Relaxed surfaces of Zr4NiSi4 (C2/m)

Miller indices refer to the conventional cell with roughly a = 9.8 Å, b = 3.8 Å, c = 16.4 Å, beta = 105.8°. A slab's termination, or an adsorbate's site, needn't be the most stable one. Unless it was free, the lattice is the bulk crystal's, which may come from another functional.

A (20-1) slab (6 Ni, 24 Si and 24 Zr atoms), relaxed in r2SCAN:
54
Lattice="3.8303 0 0 1.9152 15.9148 0 0 0 28.2335" pbc="T T F"
Zr 1.915 9.335 7.735
Zr 1.915 13.122 7.846
Zr 3.83 0.913 7.946
Zr 3.83 4.718 8.047
Si 3.83 7.482 7.988
Si 3.83 14.966 8.005
Si 1.915 2.831 8.302
Si 3.83 11.205 8.316
Ni 1.915 6.643 8.765
Ni 3.83 9.248 9.628
Si 3.83 13.097 9.883
Si 1.915 0.89 9.959
Si 1.915 4.662 10.038
Si 1.915 8.442 10.539
Zr 1.915 11.244 10.497
Zr 1.915 14.936 10.519
Zr 3.83 2.763 10.616
Zr 3.83 6.429 10.826
Zr 3.83 9.342 12.473
Zr 3.83 12.981 12.638
Zr 1.915 0.807 12.721
Zr 1.915 4.518 12.816
Si 1.915 7.315 12.817
Si 1.915 11.068 13.296
Si 1.915 14.844 13.294
Si 3.83 2.661 13.393
Ni 3.83 6.544 13.71
Ni 1.915 9.064 14.524
Si 1.915 12.946 14.841
Si 3.83 0.764 14.939
Si 3.83 4.539 14.937
Si 3.83 8.292 15.416
Zr 3.83 11.089 15.418
Zr 3.83 14.8 15.513
Zr 1.915 2.626 15.595
Zr 1.915 6.265 15.761
Zr 1.915 9.179 17.408
Zr 1.915 12.845 17.618
Zr 3.83 0.671 17.715
Zr 3.83 4.364 17.736
Si 3.83 7.165 17.695
Si 3.83 10.946 18.196
Si 3.83 14.718 18.274
Si 1.915 2.511 18.35
Ni 1.915 6.359 18.605
Ni 3.83 8.965 19.469
Si 1.915 4.403 19.917
Si 3.83 12.776 19.931
Si 1.915 0.642 20.229
Si 1.915 8.125 20.245
Zr 1.915 10.89 20.187
Zr 1.915 14.695 20.288
Zr 3.83 2.486 20.387
Zr 3.83 6.272 20.498

A (001) slab (2 Ni, 8 Si and 8 Zr atoms), relaxed in r2SCAN with the first 6 atoms held:
18
Lattice="3.8303 0 0 1.9152 4.945 0 0 0 29.0497" pbc="T T F"
Si 3.83 1.551 12.125
Si 3.83 3.888 13.176
Ni 1.915 4.847 13.901
Zr 1.915 1.968 14.129
Si 3.83 1.186 15.873
Zr 3.83 3.995 15.966
Si 1.915 0.624 7.419
Zr 1.915 3.553 7.665
Zr 3.83 1.435 9.303
Si 3.83 4.263 9.436
Zr 1.915 3.466 11.161
Ni 1.915 0.579 11.433
Zr 1.915 1.898 17.775
Si 1.915 4.656 17.809
Si 3.83 1.281 19.661
Zr 3.83 4.025 19.724
Zr 1.915 1.91 21.402
Si 1.915 4.82 21.623

A (114) slab (10 Ni, 40 Si and 40 Zr atoms), relaxed in r2SCAN:
90
Lattice="5.3029 0 0 1.3833 22.4871 0 0 0 26.4461" pbc="T T F"
Si 1.419 4.951 7.482
Si 2.552 10.102 7.515
Si 3.912 15.235 7.677
Zr 2.489 7.439 7.779
Si 5.294 20.384 7.763
Zr 3.798 12.557 7.96
Zr 5.174 0.346 8.12
Zr 5.172 17.706 8.085
Ni 5.155 3.534 8.248
Zr 5.109 9.413 8.34
Si 1.093 11.859 8.322
Ni 5.217 6.594 8.353
Zr 1.172 14.602 8.525
Si 2.472 17.017 8.479
Zr 2.557 2.472 8.61
Si 3.545 5.074 8.641
Si 3.925 22.204 8.643
Zr 2.549 19.776 8.661
Si 5.422 2.273 10.02
Si 1.143 7.612 10.061
Zr 1.196 4.895 10.323
Zr 2.474 10.029 10.321
Si 2.495 12.77 10.267
Si 3.879 17.927 10.405
Ni 3.774 0.758 10.49
Zr 3.822 15.186 10.483
Zr 5.241 20.329 10.562
Ni 3.897 4.017 10.705
Zr 3.769 6.951 10.775
Zr 5.105 12.097 10.932
Si 5.041 9.356 11.036
Zr 1.178 17.269 11.097
Zr 2.565 22.365 11.079
Si 1.079 14.515 11.209
Si 2.29 2.471 11.34
Si 2.546 19.685 11.384
Si 5.368 22.28 12.542
Si 5.039 5.079 12.552
Zr 5.09 2.373 12.781
Zr 1.109 7.504 12.825
Si 1.19 10.263 12.759
Si 2.55 15.431 12.916
Zr 2.477 12.679 13.003
Zr 3.856 17.824 13.141
Ni 3.752 20.771 13.078
Zr 2.369 4.429 13.305
Ni 2.474 1.481 13.368
Zr 3.748 9.574 13.443
Si 3.676 6.822 13.53
Zr 5.117 14.748 13.621
Si 5.036 11.989 13.687
Zr 6.438 19.88 13.665
Si 1.186 17.174 13.894
Si 2.241 22.46 13.904
Si 3.679 2.568 15.062
Si 3.936 19.782 15.106
Si 5.146 7.737 15.237
Zr 5.048 4.984 15.349
Si 1.184 12.897 15.41
Zr 5.044 22.374 15.367
Zr 1.12 10.155 15.514
Zr 2.457 15.301 15.672
Ni 2.329 18.236 15.741
Zr 0.984 1.923 15.884
Si 2.346 4.325 16.041
Zr 2.403 7.067 15.963
Ni 2.452 21.495 15.956
Zr 3.752 12.223 16.125
Zr 5.029 17.357 16.123
Si 3.73 9.483 16.179
Si 5.083 14.641 16.385
Si 6.106 19.98 16.426
Si 2.3 0.048 17.803
Zr 3.676 2.476 17.785
Si 2.68 17.178 17.805
Zr 3.668 19.78 17.836
Zr 5.053 7.65 17.921
Si 3.754 5.236 17.968
Si 5.132 10.394 18.124
Zr 1.116 12.84 18.106
Ni 1.008 15.658 18.093
Ni 6.373 18.718 18.198
Zr 6.354 21.906 18.326
Zr 1.053 4.547 18.361
Zr 2.427 9.696 18.486
Si 0.931 1.868 18.684
Zr 3.737 14.813 18.667
Si 2.314 7.018 18.769
Si 3.674 12.15 18.931
Si 4.806 17.302 18.964

A (10-1) slab (6 Ni, 24 Si and 24 Zr atoms), relaxed in r2SCAN:
54
Lattice="3.8303 0 0 0 16.8115 0 0 0 28.7691" pbc="T T F"
Si 1.915 2.856 7.572
Zr 0 4.769 7.7
Si 1.915 0.548 8.332
Si 0 7.471 8.434
Zr 0 15.5 8.494
Zr 1.915 9.336 8.688
Ni 1.915 6.448 8.929
Zr 0 2.164 9.569
Si 1.915 4.178 9.594
Si 0 10.98 9.77
Zr 1.915 13.052 9.815
Ni 0 8.721 10.498
Zr 0 5.642 10.839
Si 0 14.578 10.994
Zr 1.915 16.539 11.008
Si 1.915 7.674 11.124
Zr 1.915 10.367 11.899
Si 0 12.305 11.859
Si 0 1.308 12.213
Zr 1.915 3.246 12.199
Si 1.915 5.914 12.972
Zr 1.915 13.874 13.072
Si 0 15.844 13.096
Zr 0 7.965 13.236
Ni 0 4.945 13.672
Si 0 2.648 14.238
Zr 1.915 0.614 14.307
Si 1.915 9.363 14.531
Zr 0 11.397 14.462
Ni 1.915 7.066 15.097
Zr 1.915 4.046 15.534
Si 1.915 12.979 15.673
Zr 0 14.949 15.697
Si 0 6.097 15.798
Zr 0 8.766 16.57
Si 1.915 10.704 16.556
Zr 0 1.644 16.87
Si 1.915 16.518 16.91
Si 0 4.338 17.645
Zr 0 12.284 17.761
Si 1.915 14.245 17.775
Zr 1.915 6.369 17.93
Ni 1.915 3.29 18.271
Si 1.915 1.032 18.999
Zr 0 15.771 18.954
Si 0 7.834 19.175
Zr 1.915 9.848 19.2
Ni 0 5.563 19.84
Zr 0 2.675 20.081
Si 1.915 4.54 20.335
Zr 1.915 13.323 20.275
Si 0 11.463 20.437
Zr 1.915 7.242 21.069
Si 0 9.156 21.197
